Relaxed surfaces of Ba4ZnO (Cmcm)

Miller indices refer to the conventional cell with roughly a = 10.6 Å, b = 9.5 Å, c = 10.9 Å. A slab's termination, or an adsorbate's site, needn't be the most stable one. Unless it was free, the lattice is the bulk crystal's, which may come from another functional.

A (100) slab (32 Ba, 8 O and 8 Zn atoms), relaxed in RPBE with the first 28 atoms held:
48
Lattice="14.6657 0 0 -1.7962 14.5577 0 0 0 25.3141" pbc="T T F"
Ba 5.034 1.515 6.716
Ba 1.417 5.712 6.711
Ba 11.469 8.793 6.716
Ba 7.852 12.991 6.711
O 6.12 2.739 8.52
O 0.333 4.486 8.516
O 12.554 10.018 8.52
O 6.768 11.765 8.516
Ba 0.922 1.999 8.688
Ba 8.662 2.459 8.685
Ba 12.455 4.767 8.685
Ba 5.531 5.23 8.69
Ba 7.357 9.278 8.688
Ba 0.431 9.738 8.685
Ba 4.224 12.046 8.685
Ba 11.966 12.508 8.69
Zn 11.739 0.801 8.863
Zn 9.379 6.426 8.871
Zn 3.508 8.08 8.863
Zn 1.148 13.705 8.871
Ba 5.196 1.7 10.734
Ba 1.249 5.536 10.727
Ba 11.63 8.979 10.734
Ba 7.684 12.815 10.727
Ba 12.702 1.887 12.08
Ba 8.417 5.33 12.087
Ba 4.471 9.166 12.08
Ba 0.186 12.609 12.087
Zn 6.17 2.795 13.949
Zn 0.288 4.434 13.949
Zn 6.721 11.711 13.943
Zn 12.601 10.07 13.95
Ba 9.239 1.125 14.137
Ba 2.313 1.588 14.124
Ba 4.134 5.634 14.129
Ba 11.881 6.1 14.127
Ba 1.007 8.403 14.14
Ba 8.752 8.867 14.128
Ba 10.569 12.913 14.126
Ba 3.65 13.383 14.132
O 11.779 0.844 14.291
O 9.34 6.38 14.294
O 3.547 8.122 14.292
O 1.11 13.661 14.294
Ba 12.865 2.073 16.095
Ba 8.254 5.156 16.1
Ba 4.636 9.35 16.094
Ba 0.022 12.437 16.1
